Relaxed structures from a DFT study of the fcc Ir(111) / 7 atomic planes of N-terminated rock-salt TaN(111) / fcc Ir(111) junction

They can include metastable forms and reference structures, such as a clean host or a free molecule. Learned potentials proposed many of the starting structures, and made any amorphous part.

The stack (Ir38N12Ta9), relaxed in r2SCAN under constraints:
59
Lattice="5.4199 0 0 -2.71 4.6938 0 0 0 43" pbc="T T F"
Ir 0 1.565 6.5
Ir 2.71 1.565 6.5
Ir -1.355 3.912 6.5
Ir 1.355 3.912 6.5
Ir 1.355 0.782 8.724
Ir 4.065 0.782 8.724
Ir 0 3.129 8.724
Ir 2.71 3.129 8.724
Ir 2.717 0.004 10.924
Ir 5.415 0.003 10.928
Ir -1.352 2.341 10.926
Ir 1.357 2.347 10.92
Ir 2.718 1.54 13.154
Ir -0.022 1.571 13.158
Ir -1.354 3.912 13.152
Ir 1.376 3.927 13.154
Ir 1.055 0.741 15.337
Ir 2.874 2.888 15.33
Ir 0.116 3.385 15.321
N 0.352 0.612 17.248
N 3.335 2.358 17.251
N 0.369 4.012 17.255
Ta 1.364 2.303 17.542
Ta 4.037 0.763 18.357
Ta -1.333 3.915 18.485
N 2.181 1.002 19.433
N -0.337 2.281 19.541
N 2.184 3.899 19.592
Ta 0.569 0.791 20.846
Ta 3.162 2.359 20.801
Ta 0.336 3.927 20.757
N 4.14 0.819 22.011
N 1.241 2.437 22.062
N -1.276 3.716 22.17
Ta 2.238 0.803 23.118
Ta 2.287 3.955 23.246
Ta -0.46 2.415 24.061
N 0.535 0.706 24.348
N 2.99 2.36 24.352
N 0.552 4.106 24.355
Ir 0.788 1.333 26.281
Ir 3.45 1.831 26.272
Ir -0.15 3.977 26.265
Ir 2.258 0.806 28.449
Ir 4.949 0.791 28.448
Ir 0.927 3.147 28.444
Ir -1.813 3.178 28.448
Ir 0.898 0.02 30.677
Ir 3.619 0.021 30.674
Ir -0.452 2.371 30.681
Ir 2.257 2.377 30.676
Ir 0.905 1.589 32.877
Ir 3.615 1.589 32.877
Ir -0.45 3.936 32.877
Ir 2.26 3.936 32.877
Ir -0.45 0.807 35.101
Ir 2.26 0.807 35.101
Ir -1.805 3.154 35.101
Ir 0.905 3.154 35.101

The stack (Ir38N12Ta9), relaxed in r2SCAN under constraints:
59
Lattice="5.4199 0 0 -2.71 4.6938 0 0 0 43" pbc="T T F"
Ir 0 1.565 6.5
Ir 2.71 1.565 6.5
Ir -1.355 3.912 6.5
Ir 1.355 3.912 6.5
Ir 1.355 0.782 8.724
Ir 4.065 0.782 8.724
Ir 0 3.129 8.724
Ir 2.71 3.129 8.724
Ir 0.002 0.006 10.919
Ir 1.357 2.347 10.93
Ir 4.062 2.343 10.915
Ir 0.008 4.69 10.918
Ir 0.012 1.585 13.155
Ir 2.689 1.564 13.151
Ir -1.353 3.912 13.153
Ir 1.373 3.892 13.151
Ir 0.187 0.24 15.343
Ir 3.8 2.375 15.323
Ir 0.13 4.445 15.335
N 0.658 0.79 17.244
N 3.127 2.475 17.249
N 0.365 3.773 17.245
Ta 4.108 0.758 17.554
Ta 1.398 2.366 18.353
Ta -1.358 3.9 18.481
N 2.117 4.095 19.429
N -0.442 2.219 19.536
N 2.32 0.846 19.584
Ta 0.399 0.692 20.842
Ta 3.217 2.46 20.754
Ta 0.451 3.923 20.798
N 1.296 2.307 22.008
N 4.056 0.93 22.056
N -1.212 3.75 22.167
Ta 2.264 3.946 23.113
Ta 2.218 0.786 23.241
Ta -0.493 2.396 24.056
N 0.488 0.678 24.344
N 0.539 4.074 24.348
N 2.958 2.363 24.35
Ir -0.179 0.775 26.278
Ir 3.42 2.906 26.262
Ir 0.772 3.41 26.268
Ir 0.921 1.592 28.443
Ir 3.602 1.563 28.441
Ir 2.253 3.931 28.445
Ir -0.475 3.95 28.443
Ir 0.905 0.026 30.672
Ir 3.603 0.027 30.672
Ir -0.457 2.371 30.677
Ir 2.253 2.364 30.671
Ir -0.459 0.805 32.873
Ir 2.251 0.805 32.873
Ir -1.814 3.152 32.873
Ir 0.896 3.152 32.873
Ir 0.896 1.587 35.097
Ir 3.606 1.587 35.097
Ir -0.459 3.934 35.097
Ir 2.251 3.934 35.097

The stack (Ir38N12Ta9), relaxed in r2SCAN under constraints:
59
Lattice="5.4199 0 0 -2.71 4.6938 0 0 0 43" pbc="T T F"
Ir 0 1.565 6.5
Ir 2.71 1.565 6.5
Ir -1.355 3.912 6.5
Ir 1.355 3.912 6.5
Ir 1.355 0.782 8.724
Ir 4.065 0.782 8.724
Ir 0 3.129 8.724
Ir 2.71 3.129 8.724
Ir 0.003 0.006 10.918
Ir 1.357 2.347 10.93
Ir 4.063 2.343 10.916
Ir 0.008 4.69 10.918
Ir 0.012 1.584 13.155
Ir 2.689 1.564 13.151
Ir -1.354 3.911 13.154
Ir 1.372 3.891 13.151
Ir 0.179 0.234 15.342
Ir 3.795 2.374 15.325
Ir 0.124 4.45 15.329
N 3.11 2.47 17.244
N 0.356 3.759 17.225
N 0.632 0.775 17.252
Ta 4.083 0.755 17.566
Ta 1.359 2.373 18.343
Ta -1.366 3.878 18.486
N 2.13 4.064 19.429
N 2.375 0.84 19.527
N -0.452 2.22 19.538
Ta 0.477 0.705 20.79
Ta 3.19 2.411 20.79
Ta 0.475 3.956 20.788
N 1.404 2.226 22.037
N 4 0.838 22.051
N -1.173 4.068 22.154
Ta 2.322 3.877 23.093
Ta -0.406 2.371 23.236
Ta 2.291 0.753 24.016
N 0.322 0.775 24.328
N 3.265 2.469 24.335
N 0.599 3.759 24.352
Ir 0.777 0.237 26.239
Ir 0.829 4.45 26.249
Ir 2.58 2.38 26.254
Ir 0.94 1.589 28.425
Ir 3.684 1.565 28.425
Ir -0.42 3.894 28.427
Ir 2.306 3.911 28.424
Ir -0.406 2.346 30.648
Ir 0.95 0.007 30.659
Ir 2.309 2.344 30.662
Ir 0.944 4.69 30.662
Ir -0.407 0.783 32.854
Ir 2.303 0.783 32.854
Ir -1.762 3.13 32.854
Ir 0.948 3.13 32.854
Ir 0.948 1.565 35.078
Ir 3.658 1.565 35.078
Ir -0.407 3.912 35.078
Ir 2.303 3.912 35.078

The stack (Ir40N12Ta9), relaxed in r2SCAN under constraints:
61
Lattice="5.4199 0 0 -2.71 4.6938 0 0 0 43" pbc="T T F"
Ir 0 1.565 6.5
Ir 2.71 1.565 6.5
Ir -1.355 3.912 6.5
Ir 1.355 3.912 6.5
Ir 1.355 0.782 8.724
Ir 4.065 0.782 8.724
Ir 0 3.129 8.724
Ir 2.71 3.129 8.724
Ir 2.708 0 10.935
Ir 1.357 2.346 10.935
Ir 4.063 2.344 10.936
Ir -2.709 4.693 10.909
Ir -0.018 1.546 13.146
Ir -1.358 3.938 13.149
Ir 1.381 3.901 13.146
Ir 2.712 1.565 13.184
Ir 0.004 3.122 15.273
Ir 4.028 0.706 15.398
Ir 1.314 0.847 15.404
Ir 2.793 3.132 15.399
N 3.714 0.186 17.483
N 1.02 1.369 17.489
N 3.404 3.136 17.483
Ta 0.007 3.119 17.698
Ta 5.396 0 18.673
Ta 2.727 1.585 18.681
N -0.824 1.705 19.745
N 1.656 3.135 19.752
N -0.855 4.612 19.803
Ta 3.619 0.004 21.056
Ta 0.903 1.564 21.055
Ta -1.803 3.126 21.056
N -0.044 3.214 22.311
N 2.637 1.425 22.363
N -2.55 4.688 22.363
Ta 4.505 1.543 23.438
Ta 1.836 3.129 23.43
Ta 1.804 0.009 24.404
N 0.794 1.759 24.621
N 3.517 2.943 24.627
N 1.117 4.685 24.626
Ir 4.435 0.004 26.708
Ir 0.489 2.277 26.704
Ir 3.207 2.418 26.708
Ir 1.807 0.007 26.833
Ir 1.806 3.132 28.923
Ir 0.427 0.777 28.96
Ir 3.168 0.812 28.962
Ir -0.883 3.117 28.958
Ir -0.904 1.569 31.197
Ir 1.806 1.571 31.171
Ir 0.45 3.913 31.171
Ir 3.158 3.916 31.171
Ir 1.805 0.005 33.382
Ir 4.515 0.005 33.382
Ir 0.45 2.352 33.382
Ir 3.16 2.352 33.382
Ir 0.45 0.788 35.605
Ir 3.16 0.788 35.605
Ir -0.905 3.134 35.605
Ir 1.805 3.134 35.605

The stack (Ir38N12Ta9), relaxed in r2SCAN under constraints:
59
Lattice="5.4199 0 0 -2.71 4.6938 0 0 0 43" pbc="T T F"
Ir 0 1.565 6.5
Ir 2.71 1.565 6.5
Ir -1.355 3.912 6.5
Ir 1.355 3.912 6.5
Ir 1.355 0.782 8.724
Ir 4.065 0.782 8.724
Ir 0 3.129 8.724
Ir 2.71 3.129 8.724
Ir 2.708 0.002 10.923
Ir 5.419 0 10.92
Ir -1.352 2.353 10.922
Ir 1.351 2.351 10.924
Ir -0.04 1.562 13.152
Ir 2.708 1.559 13.186
Ir -1.328 3.925 13.156
Ir 1.35 3.873 13.16
Ir 3.979 0.609 15.295
Ir 1.281 1.02 15.339
Ir 2.938 3.132 15.287
N 0.901 1.709 17.22
N 3.577 3.097 17.227
N 3.753 0.086 17.25
Ta 1.833 0.037 17.798
Ta -0.825 1.66 18.389
Ta 1.789 3.174 18.39
N -0.071 3.378 19.411
N 0.193 0.072 19.513
N 2.689 1.526 19.53
Ta 0.901 1.718 20.762
Ta -1.698 3.17 20.768
Ta 0.947 4.686 20.758
N 1.806 0.157 22.001
N 4.518 1.454 22.072
N 2.029 3.204 22.082
Ta 0.066 3.147 23.068
Ta 2.773 1.659 23.474
Ta -0.021 0.073 23.555
N 0.944 1.666 24.313
N -1.679 3.204 24.302
N 0.863 4.683 24.327
Ir 3.185 0.668 26.194
Ir 0.519 1.04 26.195
Ir -1.142 3.221 26.258
Ir 1.742 0.119 28.334
Ir 4.482 0.112 28.36
Ir 3.064 2.449 28.369
Ir 0.381 2.491 28.369
Ir -0.966 1.676 30.599
Ir 1.745 1.676 30.601
Ir 0.393 4.022 30.598
Ir 3.094 4.02 30.597
Ir 0.389 0.892 32.797
Ir 3.099 0.892 32.797
Ir -0.966 3.238 32.797
Ir 1.744 3.238 32.797
Ir 1.744 0.109 35.021
Ir 4.454 0.109 35.021
Ir 0.389 2.456 35.021
Ir 3.099 2.456 35.021

The stack (Ir39N12Ta9), relaxed in r2SCAN under constraints:
60
Lattice="5.4199 0 0 -2.71 4.6938 0 0 0 43" pbc="T T F"
Ir 0 1.565 6.5
Ir 2.71 1.565 6.5
Ir -1.355 3.912 6.5
Ir 1.355 3.912 6.5
Ir 1.355 0.782 8.724
Ir 4.065 0.782 8.724
Ir 0 3.129 8.724
Ir 2.71 3.129 8.724
Ir 2.712 0.007 10.919
Ir -1.348 2.344 10.917
Ir 1.355 2.346 10.93
Ir 2.704 4.69 10.914
Ir -1.351 3.91 13.147
Ir 0.029 1.562 13.157
Ir 2.707 1.592 13.15
Ir 1.345 3.892 13.156
Ir 2.559 0.241 15.333
Ir -1.042 2.395 15.345
Ir 2.61 4.444 15.322
N 2.08 0.773 17.243
N -0.345 2.509 17.258
N 2.348 3.816 17.252
Ta 4.052 0.821 17.525
Ta 1.4 2.362 18.361
Ta -1.376 3.894 18.503
N 3.266 2.122 19.418
N 0.389 0.836 19.597
N 0.56 3.962 19.588
Ta 2.323 0.814 20.768
Ta -0.516 2.376 20.807
Ta 2.357 3.865 20.774
N 4.173 0.668 22.074
N 1.236 2.37 22.085
N -1.241 4.082 22.136
Ta 3.177 2.365 23.072
Ta 0.495 0.729 23.582
Ta 0.403 3.89 23.574
N 2.374 0.919 24.336
N -0.516 2.282 24.336
N 2.26 3.823 24.334
Ir -0.089 1.486 26.242
Ir 1.374 3.776 26.247
Ir 2.622 1.372 26.368
Ir -1.412 3.782 26.462
Ir 1.296 2.229 28.538
Ir 3.986 2.217 28.579
Ir -0.041 4.548 28.559
Ir 2.655 4.605 28.554
Ir 1.292 0.663 30.785
Ir 4.004 0.66 30.769
Ir -0.062 3.01 30.786
Ir 2.644 3.009 30.787
Ir -0.063 1.443 32.988
Ir 2.647 1.443 32.988
Ir -1.418 3.79 32.988
Ir 1.292 3.79 32.988
Ir 1.292 2.225 35.212
Ir 4.002 2.225 35.212
Ir -0.063 4.572 35.212
Ir 2.647 4.572 35.212

One of the parted halves (Ir20N12Ta9), relaxed in r2SCAN with the first 8 atoms held:
41
Lattice="5.4199 0 0 -2.71 4.6938 0 0 0 43" pbc="T T F"
Ir 0 1.565 6.5
Ir 2.71 1.565 6.5
Ir -1.355 3.912 6.5
Ir 1.355 3.912 6.5
Ir 1.355 0.782 8.724
Ir 4.065 0.782 8.724
Ir 0 3.129 8.724
Ir 2.71 3.129 8.724
Ir 0.001 0 10.899
Ir 2.708 0 10.939
Ir 1.356 2.346 10.941
Ir 4.061 2.343 10.941
Ir -0.019 1.533 13.139
Ir -1.368 3.942 13.145
Ir 1.386 3.906 13.138
Ir 2.711 1.568 13.2
Ir -0.001 3.12 15.219
Ir 4.033 0.718 15.414
Ir 1.32 0.84 15.433
Ir 2.776 3.137 15.436
N 3.695 0.164 17.61
N 1.038 1.385 17.598
Ta -0.021 3.112 17.566
N 3.374 3.168 17.607
Ta -0.043 0.074 18.799
Ta 2.762 1.577 18.792
N -0.769 1.81 19.785
N 1.801 0.063 20.061
N 1.845 3.156 20.098
Ta 3.671 0.156 21.108
Ta -1.674 3.052 21.193
Ta 0.738 1.627 21.266
N 2.678 1.598 22.497
N 0.068 3.363 22.517
N -2.661 4.633 22.49
Ta -0.664 1.641 23.706
Ta 2.005 3.259 23.93
Ta 2.019 0.073 23.988
N 1.016 1.64 24.707
N -1.677 3.182 24.731
N 3.748 0.088 24.788

One of the parted halves (Ir20), relaxed in r2SCAN with the first 8 atoms held:
20
Lattice="5.4199 0 0 -2.71 4.6938 0 0 0 43" pbc="T T F"
Ir 1.805 0.005 33.382
Ir 4.515 0.005 33.382
Ir 0.45 2.352 33.382
Ir 3.16 2.352 33.382
Ir 0.45 0.788 35.605
Ir 3.16 0.788 35.605
Ir -0.905 3.134 35.605
Ir 1.805 3.134 35.605
Ir 1.81 0.008 26.769
Ir 4.521 0.008 26.77
Ir 0.455 2.355 26.769
Ir 3.165 2.355 26.77
Ir 0.457 0.791 28.946
Ir 3.167 0.791 28.946
Ir -0.898 3.138 28.946
Ir 1.812 3.139 28.946
Ir -0.902 1.572 31.168
Ir 1.808 1.572 31.168
Ir -2.257 3.919 31.168
Ir 0.453 3.919 31.168
